Relaxed surfaces of Mo3MnB4 (Pmm2)

Miller indices refer to the conventional cell with roughly a = 3.1 Å, b = 3.1 Å, c = 8.3 Å. A slab's termination, or an adsorbate's site, needn't be the most stable one. Unless it was free, the lattice is the bulk crystal's, which may come from another functional.

A (001) slab (8 B, 2 Mn and 6 Mo atoms, net moment 5.2 μB), relaxed in r2SCAN with the first 7 atoms held:
16
Lattice="3.0602 0 0 0 3.13 0 0 0 30.1423" pbc="T T F"
Mo 0 1.565 12.04
Mo 1.53 0 13.814
B 0 1.565 14.557
B 1.53 1.565 15.586
Mo 0 0 16.271
Mn 1.53 1.565 18.021
B 0 0 18.588
B 1.53 1.565 7.619
Mo 0 0 7.983
Mn 1.53 1.565 9.771
B 0 0 10.24
B 1.53 0 11.299
B 1.53 0 19.628
Mo 0 1.565 20.321
Mo 1.53 0 22.167
B 0 1.565 22.586

A (111) slab (20 B, 5 Mn and 15 Mo atoms, net moment 13.8 μB), relaxed in r2SCAN with the first 16 atoms held:
40
Lattice="4.3774 0 0 2.1393 8.5795 0 0 0 23.8737" pbc="T T F"
Mo 5.546 4.809 10.047
Mn 2.288 0.577 10.062
B 4.476 1.125 10.207
B 3.357 5.527 10.236
B 3.407 1.82 11.522
B 2.288 6.244 11.557
Mo 1.218 2.536 11.71
Mo 4.476 6.906 11.731
Mn 0.148 0.019 12.178
Mo 3.407 4.251 12.163
B 2.337 0.567 12.323
B 5.595 4.969 12.352
B 1.267 1.262 13.637
B 4.526 5.685 13.673
Mo 3.456 1.978 13.826
Mo 2.337 6.348 13.847
B 3.298 3.112 7.364
B 2.19 7.42 7.386
Mo 1.105 3.692 7.655
B 5.517 6.065 7.749
Mo 4.37 8.014 7.672
Mn 4.403 1.102 7.903
B 2.244 1.763 7.924
Mo 3.302 5.406 7.972
B 1.176 2.375 9.39
B 4.419 6.799 9.465
Mo 3.364 3.088 9.637
Mo 2.21 7.474 9.658
Mo 1.291 3.693 14.221
Mn 4.535 8.027 14.261
B 0.191 0.03 14.436
B 3.446 4.432 14.47
Mo 1.327 1.425 15.879
Mo 4.596 5.793 15.908
B 3.516 0.751 16.024
B 2.381 5.135 16.045
Mo 3.519 3.152 16.226
Mn 2.422 7.473 16.378
B 4.58 8.027 16.449
B 1.321 3.782 16.526

A (110) slab (20 B, 5 Mn and 15 Mo atoms, net moment 14 μB), relaxed in r2SCAN with the first 16 atoms held:
40
Lattice="4.3774 0 0 0 8.2958 0 0 0 24.4267" pbc="T T F"
B 1.168 3.326 10.572
Mo 3.357 4.066 10.572
Mo 1.168 5.839 10.572
B 3.357 6.582 10.572
Mo 0.099 0 11.666
Mn 2.288 1.751 11.666
B 0.099 2.318 11.666
B 2.288 7.611 11.666
B 3.407 3.326 12.76
Mo 1.218 4.066 12.76
Mo 3.407 5.839 12.76
B 1.218 6.582 12.76
Mo 2.337 0 13.854
Mn 0.148 1.751 13.854
B 2.337 2.318 13.854
B 0.148 7.611 13.854
Mn 2.15 1.718 7.326
B 2.182 7.682 7.338
B 4.37 2.313 7.403
Mo 4.359 0.038 7.476
B 1.142 6.47 8.088
B 3.285 3.447 8.167
Mo 1.097 4.044 8.444
Mo 3.303 5.875 8.43
Mo 2.211 0.012 9.527
Mn 0.033 1.731 9.517
B 2.244 2.339 9.493
B 0.047 7.598 9.508
Mo 3.461 4.078 14.921
Mo 1.296 5.81 14.928
B 3.447 6.594 14.937
B 1.267 3.307 14.959
Mo 0.222 8.269 15.99
Mn 2.427 1.727 16.087
B 0.206 2.327 16.237
B 2.385 7.688 16.289
Mo 1.341 4.148 16.985
Mo 3.533 5.847 17
B 3.529 3.496 17.135
B 1.339 6.525 17.135

A (013) slab (20 B, 5 Mn and 15 Mo atoms, net moment 13.5 μB), relaxed in r2SCAN with the first 12 atoms held:
40
Lattice="3.0602 0 0 0 12.5297 0 0 0 23.7278" pbc="T T F"
B 1.53 0.144 10.117
B 1.53 6.317 10.221
B 0 3.157 11.435
B 0 9.345 11.522
Mo 0 0.827 11.708
Mo 0 7.037 11.77
Mn 1.53 4.705 12.046
Mo 1.53 11.009 12.001
B 1.53 2.49 12.19
B 1.53 8.663 12.293
B 0 5.502 13.507
B 0 11.69 13.594
B 0 4.739 7.38
B 0 11.051 7.351
B 1.53 10.412 7.547
B 1.53 4.085 7.643
Mo 0 8.791 7.732
Mo 0 2.482 7.776
Mn 1.53 0.072 7.891
Mo 1.53 6.355 7.908
B 0 0.819 9.36
B 0 7.001 9.445
Mo 0 4.668 9.686
Mo 0 11.013 9.669
Mn 1.53 2.368 9.947
Mo 1.53 8.692 9.923
Mo 0 3.156 13.795
Mo 0 9.373 13.843
Mo 1.53 0.846 14.054
Mn 1.53 7.06 14.065
B 1.53 4.833 14.26
B 1.53 11.028 14.355
Mo 0 5.517 15.781
B 0 7.809 15.861
Mo 0 11.761 15.87
Mo 1.53 3.094 15.987
B 0 1.482 16.172
B 1.53 7.147 16.245
Mn 1.53 9.388 16.153
B 1.53 0.829 16.398

A (110) slab (40 B, 10 Mn and 30 Mo atoms, net moment 27.9 μB), relaxed in r2SCAN:
80
Lattice="4.3774 0 0 0 16.5916 0 0 0 25.5208" pbc="T T F"
B 3.282 3.505 7.328
B 1.095 6.519 7.322
Mo 1.088 4.151 7.473
Mo 3.282 5.845 7.459
B 0.057 7.695 8.142
B 2.222 2.359 8.237
Mn 0.01 1.716 8.366
Mn 0.015 10.002 8.402
B 0.045 15.966 8.402
Mo 2.223 0.023 8.526
Mo 2.224 8.261 8.472
B 2.233 10.552 8.467
B 3.382 14.745 9.119
B 1.164 11.732 9.186
B 1.156 3.314 9.505
Mo 3.348 4.074 9.545
Mo 1.133 5.802 9.539
B 3.359 6.572 9.531
Mo 3.348 12.322 9.479
Mo 1.167 14.155 9.464
Mo 0.074 0.009 10.581
Mn 2.28 1.752 10.563
B 0.088 2.316 10.608
B 2.279 7.594 10.601
Mo 0.102 8.267 10.595
Mn 2.287 10.009 10.599
B 0.11 10.616 10.555
B 2.288 15.892 10.559
B 3.412 11.637 11.606
Mo 1.225 12.352 11.593
Mo 3.416 14.124 11.604
B 1.228 14.856 11.596
B 3.398 3.342 11.729
Mo 1.21 4.074 11.711
Mo 3.388 5.821 11.719
B 1.206 6.567 11.729
Mn 0.143 10.034 12.746
B 2.345 10.621 12.738
B 0.158 15.897 12.741
Mo 2.339 16.584 12.731
Mn 0.153 1.739 12.775
B 2.329 2.325 12.783
B 0.139 7.602 12.78
Mo 2.335 8.288 12.789
B 1.276 11.637 13.792
Mo 3.464 12.37 13.81
Mo 1.286 14.117 13.802
B 3.468 14.863 13.792
B 1.262 3.341 13.915
Mo 3.449 4.056 13.928
Mo 1.257 5.828 13.917
B 3.446 6.56 13.925
Mn 2.387 1.713 14.921
Mo 0.223 8.305 14.939
B 0.208 10.612 14.913
B 2.394 15.89 14.92
Mo 0.195 16.563 14.925
B 0.186 2.32 14.966
B 2.386 7.597 14.962
Mn 2.394 10.048 14.958
Mo 1.326 4.027 16.042
B 3.518 11.61 16.015
Mo 1.326 12.37 15.975
Mo 3.54 14.098 15.982
B 1.314 14.868 15.99
Mo 3.507 5.859 16.057
B 3.509 3.436 16.335
B 1.292 6.45 16.401
Mo 2.451 8.319 16.995
Mo 2.45 16.556 17.049
Mn 0.281 1.706 17.119
B 2.441 2.256 17.053
B 0.252 7.671 17.119
Mn 0.286 10.011 17.155
B 2.452 10.654 17.283
B 0.24 15.991 17.379
Mo 3.586 12.447 18.047
Mo 1.392 14.141 18.061
B 1.392 11.801 18.193
B 3.579 14.814 18.199

A (001) slab (8 B, 2 Mn and 6 Mo atoms, net moment 4.1 μB), relaxed in RPBE with the first 8 atoms held:
16
Lattice="3.0788 0 0 0 3.1484 0 0 0 30.2218" pbc="T T F"
B 1.539 1.574 6.393
Mo 0 0 6.724
Mn 1.539 1.574 8.532
B 0 0 9.004
B 1.539 0 10.048
Mo 0 1.574 10.804
Mo 1.539 0 12.593
B 0 1.574 13.339
B 1.539 1.574 14.383
Mo 0 0 15.066
Mn 1.539 1.574 16.833
B 0 0 17.386
B 1.539 0 18.415
Mo 0 1.574 19.131
Mo 1.539 0 20.988
B 0 1.574 21.413

A (001) slab with H added as an adsorbate (32 B, 1 H, 8 Mn and 24 Mo atoms, net moment 16.8 μB), relaxed in RPBE with the first 32 atoms held:
65
Lattice="0 6.2969 0 -6.1577 -3.1484 0 0 0 30.2218" pbc="T T F"
B -4.618 -1.574 6.393
B -4.618 1.574 6.393
B -1.539 1.574 6.393
B -1.539 4.723 6.393
Mo -3.079 0 6.724
Mo 0 0 6.724
Mo -3.079 3.148 6.724
Mo 0 3.148 6.724
Mn -4.618 -1.574 8.532
Mn -4.618 1.574 8.532
Mn -1.539 1.574 8.532
Mn -1.539 4.723 8.532
B -3.079 0 9.004
B 0 0 9.004
B -3.079 3.148 9.004
B 0 3.148 9.004
B -4.618 0 10.048
B -1.539 0 10.048
B -4.618 3.148 10.048
B -1.539 3.148 10.048
Mo -3.079 -1.574 10.804
Mo -3.079 1.574 10.804
Mo 0 1.574 10.804
Mo 0 4.723 10.804
Mo -4.618 0 12.593
Mo -1.539 0 12.593
Mo -4.618 3.148 12.593
Mo -1.539 3.148 12.593
B -3.079 -1.574 13.339
B -3.079 1.574 13.339
B 0 1.574 13.339
B 0 4.723 13.339
B -4.618 -1.574 14.384
B -4.619 1.574 14.383
B -1.54 1.575 14.383
B -1.539 4.723 14.384
Mo -3.079 -0.001 15.064
Mo 0 0.002 15.064
Mo -3.079 3.149 15.064
Mo 0 3.147 15.064
Mn -4.625 -1.573 16.84
Mn -4.621 1.573 16.826
Mn -1.531 1.571 16.832
Mn -1.542 4.719 16.825
B -3.08 -0.006 17.38
B -0.002 0.012 17.385
B -3.08 3.149 17.377
B 0 3.134 17.387
B -4.623 -0.005 18.416
B -1.538 -0.001 18.408
B -1.54 3.142 18.404
B -4.62 3.15 18.41
Mo -3.076 1.572 19.112
Mo -3.072 4.723 19.127
Mo -0.006 4.722 19.11
Mo -0.005 1.567 19.173
Mo -4.59 3.121 20.946
Mo -4.614 0.003 20.992
Mo -1.535 0.006 20.998
Mo -1.553 3.188 20.955
B -3.06 -1.558 21.436
B -6.14 1.564 21.371
B -3.098 1.587 21.372
B -0.003 1.566 21.547
H -0.54 1.013 22.562

A (001) slab with H added as an adsorbate (32 B, 1 H, 8 Mn and 24 Mo atoms, net moment 16.7 μB), relaxed in RPBE with the first 32 atoms held:
65
Lattice="0 6.2969 0 -6.1577 -3.1484 0 0 0 30.2218" pbc="T T F"
B -3.079 -1.574 6.307
B -3.079 1.574 6.307
B 0 1.574 6.307
B 0 4.723 6.307
Mo -4.618 0 6.73
Mo -1.539 0 6.73
Mo -4.618 3.148 6.73
Mo -1.539 3.148 6.73
Mo -3.079 -1.574 8.589
Mo -3.079 1.574 8.589
Mo 0 1.574 8.589
Mo 0 4.723 8.589
B -4.618 0 9.304
B -1.539 0 9.304
B -4.618 3.148 9.304
B -1.539 3.148 9.304
B -3.079 0 10.335
B 0 0 10.335
B -3.079 3.148 10.335
B 0 3.148 10.335
Mn -4.618 -1.574 10.887
Mn -4.618 1.574 10.887
Mn -1.539 1.574 10.887
Mn -1.539 4.723 10.887
Mo -3.079 0 12.656
Mo 0 0 12.656
Mo -3.079 3.148 12.656
Mo 0 3.148 12.656
B -4.618 -1.574 13.339
B -4.618 1.574 13.339
B -1.539 1.574 13.339
B -1.539 4.723 13.339
B -3.079 -1.575 14.38
B -3.079 1.574 14.38
B 0 1.573 14.38
B -0.001 4.723 14.38
Mo -4.619 0 15.132
Mo -1.539 -0.001 15.132
Mo -4.617 3.148 15.131
Mo -1.539 3.147 15.132
Mo -6.152 -1.576 16.911
Mo -3.082 -1.576 16.913
Mo -3.078 1.571 16.906
Mo 0 4.724 16.903
B -4.617 -0.005 17.674
B -1.537 -0.003 17.669
B -1.539 3.149 17.659
B -4.62 3.152 17.675
B -6.154 -3.146 18.718
B -3.08 -0.001 18.716
B -3.075 3.139 18.706
B -0.001 3.151 18.704
Mn -4.618 -1.581 19.231
Mn -4.626 1.574 19.167
Mn -1.529 1.574 19.172
Mn -1.535 4.725 19.184
Mo -6.148 -3.143 21.02
Mo -3.075 -0.002 20.994
Mo -3.055 3.124 20.966
Mo -0.013 3.183 20.972
B -4.603 1.566 21.279
B -1.556 1.579 21.286
B -1.522 4.734 21.346
B -4.617 -1.575 21.436
H -5.239 -2.156 22.434

A (001) slab with H added as an adsorbate (32 B, 1 H, 8 Mn and 24 Mo atoms, net moment 16.7 μB), relaxed in RPBE with the first 32 atoms held:
65
Lattice="0 6.2969 0 -6.1577 -3.1484 0 0 0 30.2218" pbc="T T F"
B -3.079 -1.574 6.307
B -3.079 1.574 6.307
B 0 1.574 6.307
B 0 4.723 6.307
Mo -4.618 0 6.73
Mo -1.539 0 6.73
Mo -4.618 3.148 6.73
Mo -1.539 3.148 6.73
Mo -3.079 -1.574 8.589
Mo -3.079 1.574 8.589
Mo 0 1.574 8.589
Mo 0 4.723 8.589
B -4.618 0 9.304
B -1.539 0 9.304
B -4.618 3.148 9.304
B -1.539 3.148 9.304
B -3.079 0 10.335
B 0 0 10.335
B -3.079 3.148 10.335
B 0 3.148 10.335
Mn -4.618 -1.574 10.887
Mn -4.618 1.574 10.887
Mn -1.539 1.574 10.887
Mn -1.539 4.723 10.887
Mo -3.079 0 12.656
Mo 0 0 12.656
Mo -3.079 3.148 12.656
Mo 0 3.148 12.656
B -4.618 -1.574 13.339
B -4.618 1.574 13.339
B -1.539 1.574 13.339
B -1.539 4.723 13.339
B -3.079 -1.574 14.38
B -3.078 1.574 14.38
B 0 1.574 14.38
B 0 4.723 14.38
Mo -4.617 0.001 15.131
Mo -1.54 0 15.132
Mo -4.617 3.148 15.131
Mo -1.54 3.148 15.132
Mo -6.153 -1.573 16.911
Mo -3.081 -1.573 16.908
Mo -6.154 1.575 16.907
Mo -3.078 1.575 16.904
B -4.615 -0.004 17.674
B -1.539 0.003 17.664
B -1.539 3.147 17.665
B -4.615 3.154 17.674
B -6.156 0.001 18.711
B -3.077 -0.002 18.718
B -6.156 3.147 18.71
B -3.078 3.153 18.718
Mn -4.614 -1.575 19.217
Mn -4.607 1.576 19.174
Mn -1.547 1.574 19.185
Mn -1.543 4.724 19.163
Mo -3.075 0.007 21
Mo -3.076 3.144 21.001
Mo -0.007 3.157 20.977
Mo -0.007 6.289 20.977
B -4.63 1.576 21.302
B -1.56 1.575 21.345
B -1.505 4.724 21.259
B -4.655 -1.573 21.381
H -3.677 -1.578 22.254

A (001) slab with CO added as an adsorbate (32 B, 1 C, 8 Mn, 24 Mo and 1 O atoms, net moment 17 μB), relaxed in RPBE with the first 32 atoms held:
66
Lattice="0 6.2969 0 -6.1577 -3.1484 0 0 0 30.2218" pbc="T T F"
B -4.618 -1.574 6.393
B -4.618 1.574 6.393
B -1.539 1.574 6.393
B -1.539 4.723 6.393
Mo -3.079 0 6.724
Mo 0 0 6.724
Mo -3.079 3.148 6.724
Mo 0 3.148 6.724
Mn -4.618 -1.574 8.532
Mn -4.618 1.574 8.532
Mn -1.539 1.574 8.532
Mn -1.539 4.723 8.532
B -3.079 0 9.004
B 0 0 9.004
B -3.079 3.148 9.004
B 0 3.148 9.004
B -4.618 0 10.048
B -1.539 0 10.048
B -4.618 3.148 10.048
B -1.539 3.148 10.048
Mo -3.079 -1.574 10.804
Mo -3.079 1.574 10.804
Mo 0 1.574 10.804
Mo 0 4.723 10.804
Mo -4.618 0 12.593
Mo -1.539 0 12.593
Mo -4.618 3.148 12.593
Mo -1.539 3.148 12.593
B -3.079 -1.574 13.339
B -3.079 1.574 13.339
B 0 1.574 13.339
B 0 4.723 13.339
B -4.618 -1.574 14.383
B -4.618 1.574 14.383
B -1.539 1.574 14.383
B -1.539 4.723 14.383
Mo -3.077 0 15.064
Mo 0 0 15.064
Mo -3.078 3.148 15.064
Mo -0.001 3.148 15.064
Mn -4.618 -1.574 16.819
Mn -4.618 1.573 16.819
Mn -1.539 1.574 16.84
Mn -1.539 4.722 16.84
B -3.077 -0.001 17.389
B -0.005 -0.001 17.381
B -3.073 3.148 17.382
B -0.001 3.148 17.388
B -4.618 -0.001 18.402
B -1.551 -0.001 18.436
B -4.618 3.148 18.374
B -1.528 3.148 18.436
Mo -6.139 -1.583 19.129
Mo -3.097 -1.583 19.129
Mo -6.139 1.582 19.129
Mo -3.097 1.582 19.129
Mo -4.618 -0.001 20.958
Mo -1.548 -0.001 20.978
Mo -1.53 3.147 20.978
Mo -4.618 3.147 21.182
B -3.063 -1.558 21.417
B -3.063 1.556 21.416
B -0.015 1.591 21.416
B -0.015 4.704 21.416
C -4.618 3.146 23.209
O -4.618 3.146 24.365

A (001) slab (32 B, 8 Mn and 24 Mo atoms, net moment 16.7 μB), relaxed in RPBE with the first 32 atoms held:
64
Lattice="0 6.2969 0 -6.1577 -3.1484 0 0 0 30.2218" pbc="T T F"
B -4.618 -1.574 6.393
B -4.618 1.574 6.393
B -1.539 1.574 6.393
B -1.539 4.723 6.393
Mo -3.079 0 6.724
Mo 0 0 6.724
Mo -3.079 3.148 6.724
Mo 0 3.148 6.724
Mn -4.618 -1.574 8.532
Mn -4.618 1.574 8.532
Mn -1.539 1.574 8.532
Mn -1.539 4.723 8.532
B -3.079 0 9.004
B 0 0 9.004
B -3.079 3.148 9.004
B 0 3.148 9.004
B -4.618 0 10.048
B -1.539 0 10.048
B -4.618 3.148 10.048
B -1.539 3.148 10.048
Mo -3.079 -1.574 10.804
Mo -3.079 1.574 10.804
Mo 0 1.574 10.804
Mo 0 4.723 10.804
Mo -4.618 0 12.593
Mo -1.539 0 12.593
Mo -4.618 3.148 12.593
Mo -1.539 3.148 12.593
B -3.079 -1.574 13.339
B -3.079 1.574 13.339
B 0 1.574 13.339
B 0 4.723 13.339
B -4.618 -1.574 14.384
B -4.618 1.574 14.384
B -1.539 1.574 14.384
B -1.539 4.723 14.384
Mo -3.078 0 15.065
Mo 0 0 15.064
Mo -3.078 3.148 15.064
Mo 0 3.148 15.065
Mn -4.618 -1.574 16.831
Mn -4.618 1.574 16.831
Mn -1.539 1.574 16.831
Mn -1.539 4.723 16.831
B -6.157 -3.148 17.382
B -3.078 0 17.382
B -3.079 3.149 17.382
B 0 3.149 17.382
B -4.618 0 18.413
B -1.539 0 18.413
B -4.618 3.149 18.414
B -1.539 3.149 18.412
Mo -3.078 -1.574 19.127
Mo -3.078 1.574 19.127
Mo 0 1.575 19.127
Mo 0 4.723 19.127
Mo -4.618 0 20.985
Mo -1.539 0 20.984
Mo -4.618 3.149 20.987
Mo -1.539 3.149 20.984
B -3.078 -1.574 21.412
B -3.078 1.574 21.412
B 0 1.575 21.412
B 0 4.723 21.412
